Relaxed structures from a DFT study of Be on Ga's site next to S on O's site in Ga2O3 (C2/m); at a 6-fold site of Ga and a 4-fold site of O

They can include metastable forms, forms that only their symmetry keeps from distorting, and reference structures, such as a clean host or a free molecule. Many lattices were held, and may come from another functional. Learned potentials proposed many of the starting structures, and made any amorphous part.

A supercell with the defect (1 Be, 31 Ga, 47 O and 1 S atoms, charge +3), relaxed in r2SCAN:
80
Lattice="-7.5171 -1.5199 5.6388 -6.1283 7.5996 -0.0022 -4.7395 -7.5996 -5.6432" pbc="T T T"
O -8.847 -3.016 -5.242
Ga -6.964 -2.956 -4.526
Ga -7.01 -5.924 -4.42
O -5.1 -6.044 -4.303
O -11.257 -1.495 -4.349
Ga -4.03 -4.557 -3.978
Ga -10.239 -3.002 -3.998
Ga -10.236 0.02 -4.044
O -7.286 -7.584 -3.525
O -7.347 -4.446 -3.356
O -7.303 -1.455 -3.414
O -9.732 -3.062 -2.256
O -9.706 0.002 -2.297
O -9.673 -6.088 -2.183
O -9.678 3.069 -2.203
Ga -6.758 -1.466 -1.681
Ga -12.969 0.004 -1.692
Ga -6.794 1.509 -1.681
Ga -6.777 -4.514 -1.603
Ga -12.964 -3.074 -1.622
O -11.993 -4.608 -1.351
O -5.748 -2.984 -1.395
O -11.978 -1.528 -1.438
O -11.959 1.523 -1.41
O -5.806 3.035 -1.381
O -5.728 0.032 -1.325
Ga -10.018 -1.524 -1.155
Ga -10.057 -4.566 -1.066
Ga -10.03 1.493 -1.127
Ga -10.05 -7.592 -1.011
Ga -3.938 -3.122 -0.931
O -8.132 -1.527 -0.453
O -8.146 -4.566 -0.358
O -14.283 0.004 -0.362
O -8.148 1.519 -0.39
O -8.22 4.658 -0.371
O -14.3 -3.058 -0.322
Be -4.552 0.024 -0.274
O -10.187 -0.022 0.237
O -10.196 -3.038 0.264
O -16.376 -1.516 0.34
O -10.222 -6.08 0.356
O -4.115 -1.442 0.391
O -4.147 1.482 0.407
O -10.213 3.002 0.373
Ga -8.285 -0.011 0.921
Ga -8.289 -3.085 0.951
Ga -14.505 -1.489 1.043
Ga -14.465 1.521 1.054
Ga -8.365 2.958 1.078
Ga -8.415 5.948 1.206
O -12.584 -1.528 1.349
O -6.359 -0.006 1.31
O -6.474 3.065 1.34
O -12.563 -4.552 1.418
O -6.38 -3.099 1.356
Ga -11.571 -0.028 1.426
O -12.537 1.494 1.42
Ga -11.578 -3.034 1.453
Ga -5.464 -1.569 1.724
Ga -5.509 1.567 1.749
Ga -11.522 2.996 1.724
O -8.554 -1.54 2.024
O -8.693 -4.554 2.19
O -14.821 0.009 2.208
O -8.675 1.437 2.191
O -8.781 4.464 2.258
O -10.842 -2.851 3.226
O -10.829 -0.199 3.204
O -11.047 2.988 3.493
O -11.081 6.075 3.462
Ga -8.042 -1.543 3.756
S -10.465 -1.517 3.988
Ga -8.271 1.489 3.987
Ga -14.371 3.024 3.96
O -7.236 -0.015 4.28
O -13.345 4.532 4.267
Ga -11.423 4.558 4.613
Ga -11.498 1.592 4.745
O -9.631 1.4 5.296

A supercell with the defect (1 Be, 31 Ga, 47 O and 1 S atoms, charge +3), relaxed in HSE06:
80
Lattice="-7.5171 -1.5199 5.6388 -6.1283 7.5996 -0.0022 -4.7395 -7.5996 -5.6432" pbc="T T T"
O -8.846 -3.014 -5.226
Ga -6.96 -2.943 -4.513
Ga -7.005 -5.917 -4.416
O -11.255 -1.499 -4.352
O -5.095 -6.041 -4.305
Ga -10.247 0.02 -4.052
Ga -4.037 -4.553 -3.98
Ga -10.25 -3.007 -4
O -7.261 -7.58 -3.523
O -7.318 -4.442 -3.355
O -7.269 -1.447 -3.405
O -9.758 -3.066 -2.26
O -9.731 -0.005 -2.306
O -9.708 -6.086 -2.184
O -9.703 3.058 -2.205
Ga -6.743 -1.465 -1.669
Ga -12.966 0.003 -1.688
Ga -6.783 1.512 -1.67
Ga -6.769 -4.513 -1.598
Ga -12.967 -3.075 -1.618
O -5.742 -2.985 -1.385
O -11.988 -1.531 -1.439
O -11.964 1.522 -1.405
O -5.808 3.041 -1.371
O -12.008 -4.61 -1.346
O -5.73 0.035 -1.309
Ga -10.018 -1.528 -1.165
Ga -10.066 -4.566 -1.068
Ga -10.031 1.481 -1.138
Ga -10.056 -7.589 -1.011
Ga -3.937 -3.145 -0.923
O -8.132 -1.527 -0.468
O -8.145 -4.562 -0.367
O -14.289 0.006 -0.372
O -8.15 1.515 -0.397
O -8.228 4.667 -0.387
O -14.308 -3.061 -0.328
Be -4.53 0.027 -0.275
O -10.186 -0.024 0.233
O -10.196 -3.044 0.263
O -10.22 -6.081 0.368
O -16.374 -1.514 0.35
O -4.108 -1.431 0.403
O -4.146 1.479 0.418
O -10.206 3.004 0.391
Ga -8.285 -3.09 0.946
Ga -8.286 -0.015 0.916
Ga -14.503 -1.484 1.049
Ga -14.462 1.52 1.057
Ga -8.365 2.948 1.092
Ga -8.412 5.948 1.21
O -12.577 -1.524 1.321
O -6.364 -0.009 1.317
O -6.474 3.059 1.338
O -12.556 -4.546 1.412
O -6.372 -3.096 1.352
Ga -11.58 -3.028 1.44
Ga -11.572 -0.028 1.413
O -12.527 1.494 1.411
Ga -5.466 -1.565 1.716
Ga -5.517 1.559 1.744
Ga -11.531 2.997 1.726
O -8.537 -1.546 2.013
O -8.666 -4.557 2.191
O -14.789 0.01 2.216
O -8.659 1.431 2.196
O -8.758 4.466 2.259
O -10.852 -2.834 3.207
O -10.838 -0.215 3.184
O -11.075 2.997 3.495
O -11.116 6.078 3.459
Ga -8.03 -1.542 3.736
S -10.47 -1.517 3.967
Ga -8.272 1.482 3.991
Ga -14.369 3.029 3.961
O -7.25 -0.022 4.288
O -13.357 4.538 4.271
Ga -11.429 4.565 4.612
Ga -11.503 1.61 4.757
O -9.641 1.388 5.283

A supercell with the defect (1 Be, 31 Ga, 47 O and 1 S atoms, charge +3), relaxed in PBEsol:
80
Lattice="-7.5171 -1.5199 5.6388 -6.1283 7.5996 -0.0022 -4.7395 -7.5996 -5.6432" pbc="T T T"
O -8.848 -3.016 -5.242
Ga -6.962 -2.957 -4.523
Ga -7.006 -5.924 -4.416
O -11.254 -1.495 -4.35
O -5.095 -6.042 -4.303
Ga -4.029 -4.554 -3.975
Ga -10.24 -3.002 -3.997
Ga -10.238 0.021 -4.042
O -7.292 -7.583 -3.523
O -7.352 -4.447 -3.355
O -7.309 -1.457 -3.413
O -9.728 -3.063 -2.257
O -9.7 0.002 -2.298
O -9.67 -6.088 -2.181
O -9.672 3.069 -2.202
Ga -6.756 -1.466 -1.682
Ga -12.969 0.003 -1.689
Ga -6.793 1.51 -1.683
Ga -6.774 -4.514 -1.603
Ga -12.966 -3.074 -1.623
O -11.998 -4.608 -1.351
O -5.749 -2.984 -1.394
O -11.98 -1.529 -1.44
O -11.96 1.522 -1.41
O -5.81 3.037 -1.381
O -5.728 0.033 -1.34
Ga -10.017 -1.524 -1.16
Ga -10.061 -4.565 -1.068
Ga -10.03 1.492 -1.131
Ga -10.053 -7.592 -1.01
Ga -3.939 -3.123 -0.931
O -8.129 -1.528 -0.453
O -8.145 -4.565 -0.358
O -14.284 0.006 -0.36
O -8.147 1.518 -0.39
O -8.22 4.659 -0.372
O -14.301 -3.058 -0.321
Be -4.564 0.024 -0.263
O -10.185 -0.023 0.234
O -10.196 -3.038 0.261
O -16.378 -1.516 0.34
O -10.223 -6.079 0.356
O -4.112 -1.444 0.391
O -4.145 1.483 0.408
O -10.211 3 0.375
Ga -8.279 -0.013 0.921
Ga -8.286 -3.085 0.954
Ga -14.506 -1.49 1.047
Ga -14.464 1.521 1.057
Ga -8.363 2.958 1.081
Ga -8.412 5.949 1.211
O -12.584 -1.526 1.346
O -6.342 -0.008 1.29
O -6.471 3.064 1.338
O -12.561 -4.55 1.421
O -6.376 -3.101 1.358
Ga -11.58 -3.031 1.447
Ga -11.571 -0.028 1.421
O -12.535 1.494 1.423
Ga -5.462 -1.573 1.731
Ga -11.522 2.994 1.727
Ga -5.509 1.567 1.753
O -8.555 -1.539 2.024
O -8.698 -4.554 2.189
O -14.829 0.009 2.208
O -8.672 1.435 2.189
O -8.788 4.466 2.258
O -10.844 -2.857 3.222
O -10.831 -0.191 3.202
O -11.039 2.987 3.494
O -11.073 6.076 3.465
Ga -8.048 -1.544 3.76
S -10.476 -1.516 3.992
Ga -8.272 1.487 3.986
Ga -14.371 3.027 3.957
O -7.239 -0.017 4.279
O -13.348 4.533 4.268
Ga -11.425 4.557 4.611
Ga -11.502 1.591 4.745
O -9.631 1.4 5.296

A supercell with the defect (1 Be, 31 Ga, 47 O and 1 S atoms, charge +3), relaxed in RPBE:
80
Lattice="-7.5171 -1.5199 5.6388 -6.1283 7.5996 -0.0022 -4.7395 -7.5996 -5.6432" pbc="T T T"
O -8.856 -3.023 -5.261
Ga -6.974 -2.97 -4.524
Ga -7.015 -5.933 -4.414
O -11.26 -1.486 -4.355
O -5.102 -6.05 -4.309
Ga -4.024 -4.56 -3.978
Ga -10.233 -2.994 -3.999
Ga -10.227 0.022 -4.036
O -7.331 -7.587 -3.521
O -7.4 -4.456 -3.35
O -7.364 -1.466 -3.409
O -9.684 -3.058 -2.264
O -9.655 0.007 -2.299
O -9.61 -6.091 -2.192
O -9.626 3.079 -2.214
Ga -6.765 -1.465 -1.688
Ga -12.975 0.004 -1.693
Ga -6.799 1.505 -1.688
Ga -6.779 -4.515 -1.607
Ga -12.965 -3.073 -1.631
O -11.984 -4.607 -1.367
O -5.748 -2.983 -1.411
O -11.971 -1.527 -1.448
O -5.716 0.03 -1.354
O -11.952 1.522 -1.425
O -5.805 3.032 -1.396
Ga -10.009 -1.521 -1.161
Ga -10.046 -4.566 -1.078
Ga -10.022 1.504 -1.135
Ga -10.038 -7.594 -1.021
Ga -3.931 -3.1 -0.955
O -8.121 -1.528 -0.435
O -8.138 1.521 -0.381
O -8.209 4.656 -0.36
O -8.136 -4.567 -0.347
O -14.284 -3.058 -0.311
O -14.268 0.004 -0.345
Be -4.568 0.021 -0.269
O -10.197 -0.022 0.237
O -10.231 -6.079 0.34
O -10.206 -3.034 0.26
O -16.385 -1.52 0.325
O -4.125 -1.441 0.375
O -4.152 1.475 0.393
O -10.225 3.004 0.351
Ga -8.289 -0.01 0.937
Ga -8.295 -3.081 0.967
Ga -14.516 -1.495 1.054
Ga -14.473 1.521 1.065
Ga -8.371 2.967 1.075
Ga -8.422 5.954 1.209
O -6.351 -0.005 1.303
O -6.476 3.07 1.348
O -12.571 -4.556 1.435
O -6.384 -3.101 1.372
O -12.593 -1.528 1.393
Ga -11.572 -0.028 1.437
O -12.545 1.494 1.446
Ga -11.581 -3.037 1.459
Ga -5.459 -1.572 1.736
Ga -11.51 2.994 1.724
Ga -5.502 1.573 1.756
O -8.594 -1.536 2.047
O -8.75 -4.552 2.196
O -14.883 0.008 2.213
O -8.723 1.443 2.192
O -8.832 4.469 2.259
O -10.821 -2.867 3.248
O -10.811 -0.177 3.235
O -10.988 2.975 3.484
O -11.012 6.074 3.456
Ga -8.054 -1.545 3.784
S -10.464 -1.517 4.023
Ga -8.277 1.493 3.98
Ga -14.374 3.021 3.954
O -7.228 -0.011 4.266
O -13.336 4.527 4.26
Ga -11.408 4.548 4.6
Ga -11.49 1.568 4.72
O -9.617 1.405 5.309

A supercell with the defect (1 Be, 67 Ga, 101 O and 1 S atoms, charge +3), relaxed in r2SCAN:
170
Lattice="-3.3507 -4.5598 -11.2842 -1.3888 -12.1593 5.641 -10.8679 6.0797 -5.6454" pbc="T T T"
Ga -13.463 1.53 -15.247
O -13.026 -4.547 -13.571
O -13.017 -1.51 -13.512
O -13.007 1.561 -13.458
Ga -10.161 -3.037 -12.981
Ga -10.199 0.005 -12.961
O -9.181 -1.508 -12.685
Ga -13.36 -6.084 -12.466
Ga -13.39 -3.04 -12.4
Ga -13.387 -0.021 -12.339
O -11.49 -6.092 -11.764
O -11.501 -3.043 -11.685
O -5.362 -4.536 -11.621
O -11.523 0.005 -11.628
O -13.545 -7.599 -11.06
O -13.535 -4.576 -11.047
O -7.41 -6.063 -10.923
O -7.433 -3.02 -10.915
O -13.564 -1.539 -10.942
Ga -11.633 -7.637 -10.384
Ga -11.634 -4.553 -10.378
Ga -11.691 -10.64 -10.263
Ga -5.526 -6.053 -10.207
Ga -5.55 -3.019 -10.212
Ga -11.693 -1.56 -10.245
Ga -11.707 1.423 -10.174
O -9.753 -7.603 -9.937
O -3.616 -6.053 -9.901
O -9.753 -4.565 -9.943
O -9.794 -1.531 -9.921
O -9.818 1.522 -9.922
Ga -8.769 -9.119 -9.608
Ga -8.752 -6.083 -9.647
Ga -8.78 -3.038 -9.623
Ga -8.815 -0.002 -9.628
O -11.963 -6.096 -9.293
O -12.077 -12.149 -9.094
O -12.067 -9.095 -9.132
O -5.897 -4.53 -9.061
O -12.063 -3.098 -9.121
O -5.899 -1.497 -9.054
O -12.084 -0.07 -9.05
O -5.919 -7.556 -9.043
O -12.103 2.941 -9.015
O -14.205 -7.406 -8.059
O -8.368 -6.087 -7.85
O -8.3 -3.052 -7.857
O -8.317 -0.015 -7.867
O -8.309 -12.14 -7.814
O -8.309 -9.116 -7.832
Ga -11.349 -6.091 -7.598
Ga -5.452 -13.637 -7.257
Ga -5.46 -10.607 -7.28
Ga -11.627 -9.116 -7.347
Ga -5.427 -7.572 -7.275
Ga -5.411 -4.533 -7.295
Ga -11.623 -3.07 -7.34
Ga -5.421 -1.488 -7.293
Ga -11.582 -0.044 -7.282
Ga -11.564 2.997 -7.242
O -10.594 4.549 -7.075
O -4.439 -12.126 -7.015
O -10.621 -10.616 -7.015
O -4.442 -9.102 -6.987
O -10.598 -7.616 -7.009
O -4.417 -6.052 -7.001
O -10.592 -4.567 -7.012
O -4.384 -2.995 -7.034
O -10.606 -1.576 -7.009
O -10.577 1.474 -7.019
Ga -8.674 -13.659 -6.652
Ga -8.697 -10.62 -6.672
Ga -8.653 -7.607 -6.674
Ga -8.643 -4.56 -6.694
Ga -8.67 -1.534 -6.715
Ga -8.66 1.508 -6.718
Ga -2.573 -3.113 -6.555
O -6.774 -13.658 -5.955
O -6.783 -10.621 -5.963
O -12.982 -8.968 -6.022
O -6.772 -7.596 -5.976
O -6.758 -4.565 -6.005
O -6.766 -1.526 -6.014
O -6.77 1.512 -6.014
O -8.858 -12.142 -5.279
O -8.85 -9.113 -5.28
O -8.845 -6.083 -5.292
O -8.837 -3.058 -5.317
O -8.837 -0.019 -5.325
O -8.84 3.035 -5.321
O -2.697 -4.567 -5.242
O -2.757 -1.446 -5.222
Ga -6.988 -12.144 -4.583
Ga -6.954 -9.122 -4.574
Ga -6.939 -6.097 -4.585
Ga -6.951 -3.057 -4.616
Ga -6.956 -0.005 -4.629
Ga -6.969 3.05 -4.613
Ga -13.145 -7.74 -4.432
O -5.058 -12.158 -4.268
O -11.239 -7.603 -4.326
O -11.244 -4.574 -4.337
O -5.029 -3.073 -4.285
O -11.202 -1.524 -4.293
O -5.009 -0.002 -4.288
O -11.174 1.536 -4.27
O -5.003 -15.185 -4.222
Ga -4.039 -13.66 -4.202
Ga -4.045 -10.652 -4.211
O -5.018 -9.134 -4.197
O -5.019 -6.116 -4.239
Ga -10.204 -3.056 -4.059
Ga -10.203 -9.115 -4
Ga -10.217 -6.088 -4.028
Ga -10.183 0.004 -4.043
Ga -10.158 3.048 -3.997
Ga -3.992 -7.617 -3.948
Ga -4.051 -4.592 -3.935
Ga -4.109 -1.557 -3.87
O -7.288 -4.574 -3.451
O -7.269 -1.527 -3.48
O -7.285 1.516 -3.468
O -7.298 -10.645 -3.41
O -7.299 -7.616 -3.422
O -3.339 -10.838 -2.419
O -9.733 -6.098 -2.26
O -9.708 -3.067 -2.301
O -9.722 -9.124 -2.234
O -3.529 -7.644 -2.16
O -3.53 -4.563 -2.181
O -3.501 -1.513 -2.165
O -3.512 1.539 -2.164
Ga -6.809 -10.663 -1.651
Ga -6.809 -7.615 -1.658
Ga -6.783 -4.57 -1.69
Ga -6.773 -1.52 -1.721
S -2.938 -12.158 -1.648
O -5.783 -9.154 -1.382
O -5.803 -6.1 -1.37
O -11.986 -4.543 -1.427
O -5.788 -3.043 -1.407
O -5.79 0.01 -1.42
O -5.756 -12.156 -1.298
Ga -10.059 -7.606 -1.075
Ga -10.048 -4.575 -1.129
Ga -3.907 -6.066 -1.033
Ga -3.898 -3.041 -1.01
Ga -3.903 0.014 -0.999
Ga -3.969 -9.047 -0.908
O -2.117 -9.281 -0.377
O -8.162 -7.609 -0.375
O -8.151 -4.577 -0.416
Be -4.558 -12.159 -0.267
O -2.045 -6.098 -0.322
O -2.025 -3.034 -0.307
O -10.222 -6.072 0.312
O -4.155 -10.711 0.421
O -4.095 -7.596 0.41
O -4.082 -4.554 0.37
Ga -2.228 -7.503 1.112
Ga -2.213 -4.512 1.088
Ga -2.282 -10.507 1.207
O -6.44 -9.089 1.362
O -6.437 -6.064 1.377
Ga -5.457 -7.573 1.712
Ga -5.512 -10.601 1.772
O -2.538 -12.16 2.129
O -2.6 -6.02 2.243
O -2.629 -9.022 2.26
Ga -2.098 -12.159 3.976
